Relaxed crystal structures

Hf3O4F4 (Cmmm), relaxed in r2SCAN:
{"group": "Cmmm", "cell": {"a": 6.55, "b": 10.956, "c": 4.154}, "sites": [["Hf", "2a", 0, 0, 0], ["Hf", "4i", 0, 0.3018, 0], ["O", "8p", 0.1932, 0.1452, 0], ["F", "2b", 0.5, 0, 0], ["F", "2d", 0, 0, 0.5], ["F", "4j", 0, 0.309, 0.5]]}
